Relaxed point defects in Y4C7 (P21/c)

Each is one defect in a periodic cell, named by the atoms that it adds and removes. Nearby atoms may have rearranged, and its site needn't be the most stable one. Unless it was free, the lattice is the bulk crystal's, which may come from another functional.

One C vacancy (C167Y96, charge +2), relaxed in r2SCAN:
263
Lattice="9.5114 0 -13.6166 11.123 -12.6073 0.0024 -11.123 -12.6073 -0.0024" pbc="T T T"
Y 8.497 -22.216 -13.514
Y 1.037 -9.6 -13.51
Y 12.265 -9.614 -13.511
Y 15.936 -9.613 -13.511
Y 8.651 -9.521 -13.468
Y 4.622 -9.474 -13.436
C 6.609 -20.3 -12.964
C 10.311 -20.303 -12.963
C 2.879 -7.687 -12.97
C 10.316 -7.702 -12.955
C 14.024 -7.697 -12.961
C 1.223 -14.078 -12.941
C 12.337 -14.08 -12.935
C 16.048 -14.079 -12.932
C 4.944 -14.035 -12.946
C 8.606 -14.049 -12.939
C 6.593 -7.738 -12.945
C 8.634 -1.469 -12.932
Y 10.4 -12.417 -12.151
Y 6.703 -12.495 -12.078
Y -0.733 -12.415 -12.147
Y 2.985 -12.416 -12.149
Y 14.114 -12.42 -12.145
Y 17.813 -12.417 -12.145
Y 5.095 -18.417 -12.014
Y 8.797 -18.418 -12.009
Y 12.499 -18.407 -12.005
Y 5.099 -5.801 -12
Y 8.804 -5.799 -11.996
Y 12.511 -5.809 -12.007
C 7.045 -20.225 -11.72
C 10.753 -20.225 -11.72
C 3.327 -7.606 -11.724
C 7.049 -7.626 -11.709
C 10.756 -7.62 -11.709
C 14.461 -7.618 -11.717
C 3.165 -16.751 -11.554
C 6.875 -16.752 -11.554
C 10.582 -16.754 -11.545
C 14.295 -16.758 -11.544
C 6.88 -4.146 -11.542
C 10.585 -4.145 -11.54
C 4.837 -10.829 -11.254
C 8.483 -10.803 -11.277
C 8.519 -23.443 -11.226
C 1.101 -10.83 -11.231
C 12.228 -10.832 -11.233
C 15.934 -10.831 -11.226
Y 1.16 -15.074 -10.752
Y 4.857 -15.093 -10.737
Y 8.582 -15.093 -10.737
Y 12.288 -15.075 -10.743
Y 15.995 -15.076 -10.745
Y 8.577 -2.467 -10.744
C 3.798 -19.958 -10.506
C 7.507 -19.962 -10.507
C 11.219 -19.964 -10.508
C 3.805 -7.362 -10.518
C 11.215 -7.352 -10.501
C 7.515 -7.347 -10.503
C 2.712 -16.997 -10.312
C 6.421 -16.998 -10.313
C 10.131 -17.008 -10.306
C 13.835 -17.006 -10.307
C 6.422 -4.392 -10.304
C 10.129 -4.39 -10.3
C 7.845 -23.306 -10.117
C 0.428 -10.696 -10.12
C 4.158 -10.695 -10.145
C 7.841 -10.685 -10.142
C 11.554 -10.697 -10.123
C 15.262 -10.699 -10.114
C -0.662 -13.657 -9.918
C 3.046 -13.661 -9.926
C 6.755 -13.659 -9.937
C 10.454 -13.663 -9.927
C 14.167 -13.664 -9.92
C 6.751 -1.053 -9.916
Y 5.682 -21.38 -9.681
Y 9.392 -21.381 -9.679
Y 1.975 -8.776 -9.675
Y 5.694 -8.773 -9.67
Y 9.393 -8.767 -9.657
Y 13.103 -8.776 -9.671
C 13.156 -17.15 -9.201
C 2.038 -17.136 -9.204
C 5.746 -17.128 -9.203
C 9.453 -17.142 -9.199
C 5.743 -4.535 -9.198
C 9.452 -4.531 -9.192
C 7.39 -23.057 -8.878
C -0.026 -10.45 -8.88
C 7.403 -10.451 -8.896
C 14.808 -10.451 -8.874
C 3.696 -10.45 -8.906
C 11.097 -10.45 -8.884
C -0.198 -13.916 -8.706
C 3.511 -13.92 -8.712
C 7.217 -13.921 -8.719
C 10.92 -13.922 -8.714
C 14.631 -13.921 -8.707
C 7.217 -1.31 -8.703
Y 5.468 -24.72 -8.408
Y -1.951 -12.111 -8.413
Y 1.759 -12.111 -8.423
Y 5.466 -12.113 -8.42
Y 9.182 -12.11 -8.415
Y 12.883 -12.113 -8.413
Y 0.16 -18.716 -8.269
Y 3.864 -18.722 -8.277
Y 7.571 -18.719 -8.277
Y 11.281 -18.725 -8.274
Y 3.868 -6.112 -8.271
Y 7.572 -6.109 -8.27
C 1.924 -20.386 -7.487
C 5.631 -20.379 -7.491
C 9.337 -20.383 -7.49
C -3.472 -13.986 -7.46
C 0.235 -13.983 -7.46
C 3.95 -13.996 -7.47
C 7.651 -14.001 -7.48
C 11.355 -13.996 -7.47
C 15.066 -13.993 -7.462
C 1.926 -7.781 -7.491
C 5.633 -7.779 -7.49
C 9.34 -7.779 -7.485
Y -1.664 -15.914 -6.909
Y 2.048 -15.926 -6.915
Y 5.751 -15.924 -6.908
Y 9.464 -15.927 -6.907
Y 2.041 -3.312 -6.914
Y 5.751 -3.311 -6.917
Y 3.754 -21.9 -6.702
Y 7.455 -21.889 -6.725
Y 0.049 -9.29 -6.711
Y 3.76 -9.297 -6.711
Y 7.466 -9.293 -6.699
Y 11.174 -9.295 -6.7
C 1.862 -11.22 -6.151
C 5.571 -11.224 -6.157
C 9.274 -11.225 -6.151
C 0.17 -17.434 -6.126
C 3.879 -17.434 -6.128
C 7.585 -17.442 -6.123
C -5.552 -11.221 -6.126
C -1.868 -11.193 -6.118
C 12.984 -11.222 -6.141
C 0.167 -4.836 -6.126
C 3.872 -4.833 -6.129
C 7.586 -4.821 -6.123
Y 1.937 -19.101 -5.34
Y 5.642 -19.097 -5.343
Y -1.775 -6.491 -5.347
Y 1.939 -6.492 -5.345
Y 5.644 -6.493 -5.339
Y 9.349 -6.491 -5.334
Y -3.378 -13.099 -5.192
Y 0.356 -13.106 -5.204
Y 4.052 -13.097 -5.199
Y 7.754 -13.102 -5.196
Y 11.453 -13.102 -5.199
Y 4.029 -0.493 -5.2
C 2.295 -23.898 -4.898
C -5.111 -11.287 -4.885
C -1.398 -11.31 -4.891
C 2.295 -11.294 -4.906
C 6.003 -11.295 -4.911
C 9.706 -11.294 -4.905
C -5.303 -14.761 -4.736
C -1.59 -14.759 -4.722
C 2.124 -14.766 -4.735
C 5.83 -14.765 -4.737
C 9.532 -14.768 -4.735
C 2.114 -2.157 -4.735
C 0.058 -20.676 -4.416
C 3.771 -20.675 -4.409
C -3.672 -8.099 -4.408
C 0.035 -8.097 -4.405
C 3.762 -8.08 -4.422
C 7.472 -8.074 -4.418
Y -3.594 -16.439 -3.941
Y 0.115 -16.445 -3.939
Y 3.829 -16.442 -3.942
Y 7.533 -16.445 -3.936
Y 0.113 -3.836 -3.939
Y 3.818 -3.838 -3.946
C 2.763 -24.154 -3.685
C -0.94 -11.569 -3.673
C 2.755 -11.558 -3.691
C 6.463 -11.555 -3.696
C 10.168 -11.553 -3.691
C -4.633 -11.538 -3.67
C -5.76 -14.518 -3.502
C -2.054 -14.498 -3.49
C 1.678 -14.526 -3.498
C 5.376 -14.517 -3.498
C 9.079 -14.519 -3.496
C 1.659 -1.909 -3.497
C -0.622 -20.819 -3.311
C 3.086 -20.822 -3.307
C -4.353 -8.197 -3.291
C -0.622 -8.223 -3.286
C 3.088 -8.215 -3.312
C 6.794 -8.213 -3.311
C -1.713 -17.853 -3.111
C 2.002 -17.86 -3.113
C 5.706 -17.854 -3.108
Y -2.749 -10.049 -3.052
C -1.708 -5.265 -3.108
C 1.998 -5.253 -3.117
C 5.704 -5.248 -3.115
Y 0.927 -22.743 -2.874
Y -6.477 -10.131 -2.863
Y 0.937 -10.138 -2.859
Y 4.64 -10.137 -2.871
Y 8.344 -10.136 -2.868
C -6.431 -14.383 -2.385
C 1.009 -14.392 -2.382
C 4.702 -14.378 -2.389
C 8.404 -14.379 -2.387
C -2.732 -14.328 -2.384
C 0.987 -1.773 -2.385
C -1.081 -21.066 -2.073
C 2.623 -21.066 -2.07
C 2.632 -8.458 -2.072
C 6.337 -8.46 -2.072
C -4.778 -8.462 -2.046
C -1.074 -8.474 -2.042
C -4.958 -17.589 -1.903
C -1.249 -17.588 -1.898
C 2.456 -17.589 -1.899
C 6.175 -17.599 -1.895
C -1.248 -4.995 -1.896
C 2.462 -4.986 -1.904
Y -3.007 -19.401 -1.619
Y 0.697 -19.401 -1.618
Y 4.393 -19.382 -1.631
Y -2.993 -6.806 -1.583
Y 0.714 -6.783 -1.61
Y 4.416 -6.797 -1.616
Y -4.697 -12.852 -1.499
Y -0.769 -12.884 -1.51
Y -8.341 -12.795 -1.465
Y 2.861 -12.814 -1.468
Y 6.534 -12.802 -1.465
Y 10.222 -12.799 -1.464
C 0.889 -23.745 -0.683
C -4.52 -17.51 -0.661
C -0.804 -17.508 -0.658
C 2.896 -17.509 -0.657
C 6.615 -17.523 -0.653
C -6.492 -11.125 -0.672
C 0.831 -11.123 -0.669
C 4.571 -11.135 -0.68
C 8.291 -11.134 -0.679
C -0.813 -4.917 -0.651
C 2.892 -4.916 -0.658
Y -6.45 -15.61 -0.105
Y -2.714 -15.59 -0.114
Y 1.024 -15.624 -0.095
Y 4.715 -15.604 -0.099
Y 8.412 -15.599 -0.099
Y 0.982 -2.991 -0.1

One interstitial C atom (C169Y96, charge +4), relaxed in r2SCAN:
265
Lattice="9.5114 0 -13.6166 11.123 -12.6073 0.0024 -11.123 -12.6073 -0.0024" pbc="T T T"
Y 8.515 -22.251 -13.514
Y 1.095 -9.637 -13.517
Y 4.78 -9.61 -13.527
Y 15.957 -9.616 -13.509
Y 8.472 -9.536 -13.531
Y 12.26 -9.547 -13.518
C 6.617 -20.314 -12.962
C 10.329 -20.345 -12.969
C 5.046 -14.098 -12.95
C 2.928 -7.754 -12.961
C 6.61 -7.694 -12.964
C 10.327 -7.67 -12.961
C 14.055 -7.672 -12.961
C 1.249 -14.092 -12.944
C 9.182 -14.131 -12.935
C 10.52 -14.085 -12.911
C 15.944 -14.09 -12.938
C 11.858 -14.037 -12.905
C 8.616 -1.477 -12.934
Y 2.95 -12.408 -12.15
Y -0.725 -12.422 -12.149
Y 14.161 -12.37 -12.126
Y 17.825 -12.425 -12.148
Y 6.576 -12.302 -12.106
Y 8.79 -18.487 -12.028
Y 12.557 -18.492 -11.991
Y 5.108 -18.419 -12.002
Y 5.124 -5.828 -11.983
Y 8.812 -5.802 -11.998
Y 12.522 -5.802 -12.002
Y 10.356 -11.961 -11.926
C 10.761 -20.263 -11.724
C 7.04 -20.248 -11.713
C 3.363 -7.652 -11.719
C 7.05 -7.617 -11.722
C 10.766 -7.608 -11.718
C 14.485 -7.61 -11.715
C 10.612 -16.858 -11.637
C 14.275 -16.754 -11.579
C 3.198 -16.748 -11.55
C 6.918 -16.735 -11.574
C 6.88 -4.141 -11.547
C 10.598 -4.143 -11.546
C 8.517 -23.463 -11.228
C 1.112 -10.858 -11.223
C 15.925 -10.855 -11.228
C 4.804 -10.842 -11.226
C 12.317 -10.758 -11.198
C 8.424 -10.736 -11.232
Y 1.18 -15.082 -10.75
Y 4.907 -15.074 -10.759
Y 8.626 -15.12 -10.688
Y 12.184 -15.147 -10.667
Y 15.957 -15.087 -10.743
Y 8.577 -2.471 -10.742
C 3.831 -19.957 -10.505
C 7.508 -19.975 -10.503
C 11.217 -19.989 -10.51
C 3.794 -7.351 -10.504
C 11.232 -7.356 -10.503
C 7.502 -7.348 -10.507
C 10.161 -17.044 -10.386
C 2.737 -17.001 -10.315
C 6.463 -16.983 -10.329
C 13.831 -16.997 -10.335
C 6.414 -4.387 -10.313
C 10.135 -4.391 -10.311
C 7.849 -23.323 -10.114
C 0.434 -10.712 -10.115
C 4.134 -10.702 -10.112
C 7.799 -10.657 -10.083
C 15.264 -10.708 -10.107
C 11.619 -10.642 -10.09
C 14.076 -13.7 -9.966
C 6.813 -13.646 -9.96
C -0.655 -13.671 -9.926
C 3.072 -13.664 -9.93
C 10.433 -13.631 -9.907
C 6.728 -1.07 -9.936
Y 5.695 -21.391 -9.67
Y 9.394 -21.397 -9.676
Y 1.975 -8.785 -9.672
Y 5.679 -8.769 -9.671
Y 9.395 -8.748 -9.672
Y 13.138 -8.732 -9.664
C 2.05 -17.149 -9.214
C 5.783 -17.122 -9.225
C 9.51 -17.085 -9.248
C 13.156 -17.129 -9.225
C 5.723 -4.542 -9.216
C 9.446 -4.539 -9.211
C 7.403 -23.067 -8.874
C -0.017 -10.457 -8.877
C 3.687 -10.455 -8.877
C 11.085 -10.451 -8.885
C 14.818 -10.453 -8.87
C 14.585 -13.93 -8.759
C 7.374 -10.453 -8.842
C -0.191 -13.927 -8.712
C 3.524 -13.927 -8.713
C 7.234 -13.916 -8.728
C 10.91 -13.897 -8.695
C 7.207 -1.317 -8.727
Y 5.489 -24.719 -8.408
Y -1.931 -12.118 -8.41
Y 1.763 -12.126 -8.417
Y 5.458 -12.132 -8.405
Y 9.146 -12.116 -8.361
Y 12.895 -12.114 -8.407
Y 0.162 -18.712 -8.296
Y 3.888 -18.714 -8.279
Y 7.581 -18.731 -8.274
Y 11.282 -18.735 -8.273
Y 3.863 -6.117 -8.275
Y 7.564 -6.109 -8.287
C 1.922 -20.386 -7.479
C 5.642 -20.381 -7.491
C 9.345 -20.377 -7.497
C -3.477 -13.985 -7.484
C 0.238 -13.988 -7.464
C 3.95 -13.995 -7.463
C 7.63 -13.996 -7.472
C 11.361 -13.999 -7.465
C 15.042 -13.979 -7.52
C 1.927 -7.777 -7.493
C 5.629 -7.777 -7.49
C 9.33 -7.784 -7.488
Y -1.672 -15.911 -6.945
Y 2.052 -15.917 -6.937
Y 5.754 -15.92 -6.898
Y 9.469 -15.928 -6.897
Y 2.051 -3.319 -6.905
Y 5.748 -3.308 -6.928
Y 3.765 -21.905 -6.692
Y 7.476 -21.906 -6.702
Y 0.055 -9.293 -6.705
Y 3.758 -9.29 -6.701
Y 7.454 -9.284 -6.679
Y 11.171 -9.289 -6.687
C 0.174 -17.429 -6.16
C 3.881 -17.44 -6.129
C 7.589 -17.431 -6.133
C -5.551 -11.221 -6.144
C -1.834 -11.216 -6.124
C 1.865 -11.217 -6.139
C 5.553 -11.226 -6.145
C 9.263 -11.222 -6.133
C 12.976 -11.219 -6.15
C 0.17 -4.829 -6.134
C 3.876 -4.824 -6.133
C 7.582 -4.818 -6.141
Y 1.933 -19.106 -5.369
Y 9.339 -6.499 -5.368
Y 5.649 -19.104 -5.348
Y -1.765 -6.49 -5.348
Y 1.941 -6.489 -5.342
Y 5.642 -6.487 -5.349
Y -3.375 -13.1 -5.221
Y 0.34 -13.104 -5.196
Y 4.034 -13.105 -5.185
Y 7.741 -13.11 -5.174
Y 11.462 -13.107 -5.183
Y 4.039 -0.497 -5.225
C 2.294 -23.905 -4.91
C -5.111 -11.297 -4.901
C -1.394 -11.298 -4.882
C 2.284 -11.294 -4.893
C 5.985 -11.302 -4.901
C 9.702 -11.303 -4.891
C -5.296 -14.758 -4.747
C -1.605 -14.76 -4.737
C 2.114 -14.784 -4.746
C 5.802 -14.775 -4.694
C 9.531 -14.77 -4.728
C 2.126 -2.16 -4.74
C 0.061 -20.677 -4.417
C 3.778 -20.656 -4.409
C -3.641 -8.068 -4.422
C 0.061 -8.071 -4.424
C 3.77 -8.078 -4.422
C 7.471 -8.066 -4.408
Y 3.817 -16.45 -3.954
Y -3.591 -16.429 -3.97
Y 0.098 -16.441 -4.026
Y 7.537 -16.444 -3.939
Y 0.121 -3.833 -3.938
Y 3.831 -3.826 -3.94
C 2.763 -24.173 -3.701
C -4.637 -11.559 -3.692
C -0.927 -11.558 -3.668
C 2.73 -11.561 -3.671
C 6.442 -11.567 -3.685
C 10.165 -11.57 -3.681
C -5.742 -14.513 -3.504
C -2.017 -14.525 -3.481
C 1.667 -14.549 -3.504
C 5.332 -14.529 -3.457
C 9.075 -14.523 -3.489
C 1.672 -1.915 -3.5
C -0.631 -20.847 -3.323
C 3.097 -20.826 -3.309
C -4.315 -8.219 -3.316
C -0.623 -8.193 -3.319
C 3.099 -8.202 -3.311
C 6.792 -8.219 -3.304
C -1.708 -17.871 -3.153
C 5.706 -17.868 -3.099
C 1.94 -17.845 -3.075
C -1.703 -5.251 -3.112
C 5.725 -5.25 -3.112
C 2.012 -5.248 -3.112
Y 0.928 -22.776 -2.869
Y -6.481 -10.163 -2.877
Y 8.329 -10.159 -2.861
Y -2.767 -10.139 -2.885
Y 0.935 -10.089 -2.874
Y 4.633 -10.135 -2.871
C -6.402 -14.388 -2.384
C 1.002 -14.428 -2.385
C 4.644 -14.4 -2.352
C 8.392 -14.384 -2.384
C 0.993 -1.778 -2.392
C -2.632 -14.411 -2.332
C -1.088 -21.101 -2.085
C 2.642 -21.096 -2.074
C -4.759 -8.487 -2.076
C 6.338 -8.474 -2.065
C -1.077 -8.44 -2.08
C 2.647 -8.441 -2.069
C 2.521 -17.683 -1.906
C -4.93 -17.588 -1.91
C -1.25 -17.64 -1.947
C 6.181 -17.611 -1.895
C -1.244 -4.981 -1.899
C 2.474 -4.979 -1.901
Y 0.715 -19.505 -1.642
Y 4.475 -19.481 -1.61
Y -2.992 -19.425 -1.614
Y -2.986 -6.8 -1.618
Y 0.711 -6.774 -1.611
Y 4.426 -6.785 -1.609
Y -8.296 -12.815 -1.477
Y -4.565 -12.813 -1.47
Y 6.5 -12.812 -1.466
Y 10.235 -12.814 -1.465
Y -0.843 -12.73 -1.47
Y 2.761 -12.732 -1.482
C 0.876 -23.76 -0.68
C -0.846 -17.61 -0.681
C 3.021 -17.593 -0.677
C -4.477 -17.498 -0.668
C 6.63 -17.521 -0.65
C -6.523 -11.153 -0.684
C -2.789 -11.169 -0.67
C 4.544 -11.174 -0.661
C 8.27 -11.151 -0.671
C -0.805 -4.9 -0.655
C 2.917 -4.897 -0.659
C 0.871 -11.079 -0.64
Y 1.055 -16.133 -0.427
Y 4.883 -15.756 -0.173
Y -2.798 -15.694 -0.15
Y -6.426 -15.609 -0.112
Y 8.471 -15.622 -0.107
Y 1.009 -3.004 -0.105

One interstitial C atom (C169Y96, charge +2), relaxed in r2SCAN:
265
Lattice="9.5114 0 -13.6166 11.123 -12.6073 0.0024 -11.123 -12.6073 -0.0024" pbc="T T T"
Y 8.526 -22.224 -13.516
Y 1.097 -9.618 -13.52
Y 4.788 -9.617 -13.522
Y 8.47 -9.574 -13.532
Y 12.221 -9.614 -13.505
Y 15.956 -9.609 -13.511
C 12.751 -14.512 -13.114
C 6.617 -20.299 -12.959
C 10.319 -20.303 -12.964
C 16.043 -14.113 -12.959
C 2.902 -7.71 -12.962
C 6.63 -7.735 -12.958
C 10.323 -7.702 -12.96
C 14.029 -7.701 -12.957
C 1.22 -14.081 -12.938
C 4.93 -14.078 -12.935
C 8.647 -14.087 -12.939
C 8.634 -1.475 -12.934
C 11.903 -13.695 -12.678
Y -0.714 -12.416 -12.152
Y 2.969 -12.415 -12.153
Y 17.846 -12.423 -12.154
Y 6.621 -12.394 -12.148
Y 14.183 -12.368 -12.13
Y 5.092 -18.418 -12.004
Y 8.797 -18.428 -12.01
Y 12.518 -18.421 -12.032
Y 10.187 -12.23 -12.048
Y 5.156 -5.858 -11.98
Y 8.826 -5.812 -11.994
Y 12.516 -5.813 -11.999
C 7.048 -20.226 -11.715
C 10.757 -20.219 -11.722
C 3.343 -7.623 -11.721
C 7.066 -7.635 -11.716
C 10.758 -7.622 -11.717
C 14.467 -7.624 -11.714
C 14.336 -16.798 -11.586
C 10.584 -16.736 -11.568
C 3.172 -16.754 -11.544
C 6.873 -16.755 -11.547
C 6.902 -4.15 -11.543
C 10.596 -4.146 -11.54
C 8.523 -23.444 -11.231
C 1.103 -10.832 -11.231
C 4.789 -10.832 -11.228
C 12.234 -10.831 -11.225
C 15.944 -10.84 -11.232
C 8.393 -10.726 -11.231
Y 15.989 -15.092 -10.765
Y 1.167 -15.078 -10.746
Y 4.864 -15.077 -10.743
Y 8.553 -15.072 -10.748
Y 8.588 -2.469 -10.737
C 3.805 -19.965 -10.503
C 7.512 -19.959 -10.502
C 11.217 -19.947 -10.509
Y 12.222 -15.148 -10.549
C 3.805 -7.358 -10.507
C 11.213 -7.352 -10.501
C 7.497 -7.337 -10.5
C 13.867 -17.005 -10.351
C 2.715 -17.001 -10.305
C 6.419 -16.999 -10.307
C 10.126 -16.986 -10.326
C 6.434 -4.389 -10.308
C 10.137 -4.391 -10.302
C 7.849 -23.305 -10.121
C 0.428 -10.694 -10.122
C 4.122 -10.695 -10.114
C 11.552 -10.69 -10.118
C 15.267 -10.699 -10.12
C 7.773 -10.649 -10.086
C 14.128 -13.685 -9.96
C -0.656 -13.658 -9.923
C 3.044 -13.658 -9.917
C 6.745 -13.644 -9.92
C 10.402 -13.63 -9.909
C 6.743 -1.062 -9.934
Y 5.69 -21.376 -9.675
Y 9.396 -21.378 -9.683
Y 1.977 -8.77 -9.685
Y 5.678 -8.774 -9.672
Y 9.383 -8.76 -9.673
Y 13.099 -8.764 -9.675
C 2.038 -17.139 -9.197
C 5.747 -17.134 -9.196
C 9.469 -17.116 -9.209
C 13.183 -17.1 -9.233
C 5.744 -4.534 -9.209
C 9.455 -4.531 -9.197
C 7.393 -23.055 -8.883
C 11.079 -10.451 -8.886
C 14.806 -10.453 -8.888
C -0.025 -10.445 -8.883
C 3.672 -10.448 -8.874
C 7.358 -10.444 -8.834
C -0.196 -13.919 -8.708
C 3.502 -13.92 -8.701
C 7.206 -13.912 -8.706
C 10.89 -13.896 -8.706
C 14.614 -13.925 -8.745
C 7.213 -1.315 -8.721
Y 5.479 -24.717 -8.424
Y -1.944 -12.109 -8.419
Y 1.752 -12.109 -8.419
Y 5.444 -12.114 -8.405
Y 9.128 -12.092 -8.387
Y 12.881 -12.108 -8.428
Y 0.157 -18.719 -8.279
Y 3.865 -18.719 -8.279
Y 7.57 -18.723 -8.273
Y 11.286 -18.725 -8.275
Y 3.87 -6.115 -8.278
Y 7.571 -6.109 -8.274
C 1.92 -20.389 -7.492
C 5.635 -20.38 -7.489
C 9.343 -20.377 -7.495
C -3.474 -13.991 -7.479
C 0.236 -13.991 -7.463
C 3.933 -13.991 -7.455
C 7.642 -13.992 -7.463
C 11.391 -14.034 -7.494
C 15.058 -13.987 -7.505
C 1.924 -7.767 -7.498
C 5.625 -7.771 -7.485
C 9.332 -7.776 -7.484
Y -1.664 -15.917 -6.915
Y 2.043 -15.92 -6.916
Y 5.753 -15.919 -6.912
Y 9.464 -15.924 -6.907
Y 2.059 -3.323 -6.894
Y 5.758 -3.31 -6.92
Y 3.754 -21.902 -6.704
Y 7.468 -21.902 -6.705
Y 0.047 -9.287 -6.713
Y 3.755 -9.285 -6.707
Y 7.452 -9.279 -6.683
Y 11.167 -9.293 -6.703
C -5.56 -11.217 -6.161
C 12.978 -11.227 -6.162
C 0.169 -17.433 -6.129
C 3.88 -17.436 -6.129
C 7.589 -17.437 -6.127
C -1.849 -11.214 -6.149
C 1.854 -11.205 -6.136
C 5.545 -11.212 -6.134
C 9.271 -11.224 -6.142
C 0.177 -4.83 -6.133
C 3.878 -4.829 -6.13
C 7.585 -4.823 -6.128
Y 1.934 -19.103 -5.346
Y 5.643 -19.103 -5.349
Y -1.769 -6.491 -5.349
Y 1.942 -6.492 -5.345
Y 5.643 -6.486 -5.34
Y 9.35 -6.491 -5.344
Y -3.374 -13.101 -5.207
Y 0.33 -13.104 -5.198
Y 4.044 -13.106 -5.187
Y 7.752 -13.107 -5.186
Y 11.465 -13.105 -5.198
Y 4.041 -0.492 -5.217
C 2.289 -23.904 -4.919
C -5.125 -11.293 -4.917
C -1.412 -11.292 -4.906
C 2.291 -11.291 -4.898
C 5.997 -11.295 -4.898
C 9.709 -11.298 -4.899
C -5.3 -14.76 -4.747
C -1.588 -14.761 -4.733
C 2.107 -14.763 -4.719
C 5.83 -14.771 -4.733
C 9.541 -14.767 -4.739
C 2.124 -2.157 -4.74
C 0.058 -20.68 -4.42
C 3.771 -20.679 -4.421
C -3.64 -8.062 -4.418
C 0.065 -8.071 -4.429
C 3.768 -8.081 -4.416
C 7.474 -8.067 -4.406
Y 0.116 -16.444 -3.954
Y 3.817 -16.441 -3.954
Y -3.594 -16.434 -3.945
Y 7.542 -16.445 -3.944
Y 0.123 -3.837 -3.939
Y 3.829 -3.832 -3.938
C 2.753 -24.164 -3.706
C -4.662 -11.554 -3.704
C -0.946 -11.553 -3.693
C 2.752 -11.557 -3.681
C 6.471 -11.554 -3.687
C 10.175 -11.56 -3.689
C -5.754 -14.513 -3.507
C -2.045 -14.514 -3.495
C 1.664 -14.525 -3.475
C 5.372 -14.523 -3.497
C 9.088 -14.523 -3.499
C 1.668 -1.91 -3.501
C -0.618 -20.821 -3.312
C 3.089 -20.824 -3.317
C -4.322 -8.213 -3.315
C -0.611 -8.209 -3.323
C 3.091 -8.215 -3.306
C 6.798 -8.213 -3.3
C -1.708 -17.859 -3.115
C 1.995 -17.862 -3.121
C 5.699 -17.839 -3.087
C -1.697 -5.258 -3.111
C 2.009 -5.252 -3.114
C 5.712 -5.253 -3.112
Y 0.931 -22.747 -2.871
Y -6.489 -10.145 -2.877
Y -2.783 -10.149 -2.883
Y 0.926 -10.125 -2.879
Y 4.652 -10.124 -2.879
Y 8.351 -10.139 -2.862
C -6.424 -14.385 -2.393
C -2.72 -14.38 -2.385
C 4.689 -14.373 -2.393
C 8.414 -14.388 -2.388
C 0.991 -1.774 -2.393
C 1.016 -14.398 -2.346
C -1.073 -21.068 -2.073
C 2.632 -21.073 -2.079
C -4.779 -8.472 -2.079
C -1.056 -8.474 -2.083
C 2.638 -8.463 -2.067
C 6.343 -8.464 -2.061
C 6.235 -17.659 -1.893
C -4.951 -17.595 -1.901
C -1.248 -17.593 -1.908
C 2.472 -17.608 -1.913
C -1.23 -4.997 -1.899
C 2.469 -4.988 -1.9
Y -2.999 -19.404 -1.61
Y 0.714 -19.411 -1.618
Y 4.425 -19.434 -1.621
Y -2.955 -6.843 -1.621
Y 0.723 -6.798 -1.612
Y 4.418 -6.796 -1.606
Y -8.304 -12.799 -1.474
Y -4.609 -12.797 -1.477
Y -0.901 -12.785 -1.458
Y 6.534 -12.803 -1.47
Y 10.246 -12.799 -1.469
Y 2.814 -12.727 -1.531
C 0.876 -23.747 -0.684
C 6.725 -17.625 -0.662
C -4.514 -17.517 -0.657
C -0.808 -17.511 -0.662
C 2.927 -17.543 -0.675
C 4.568 -11.174 -0.669
C -6.543 -11.141 -0.69
C -2.836 -11.14 -0.691
C 0.879 -11.14 -0.671
C 8.286 -11.137 -0.676
C -0.785 -4.919 -0.658
C 2.903 -4.916 -0.654
Y 5.002 -15.833 -0.268
Y 0.859 -15.662 -0.132
Y -6.428 -15.602 -0.105
Y -2.755 -15.597 -0.106
Y 8.509 -15.622 -0.106
Y 1.021 -2.997 -0.102
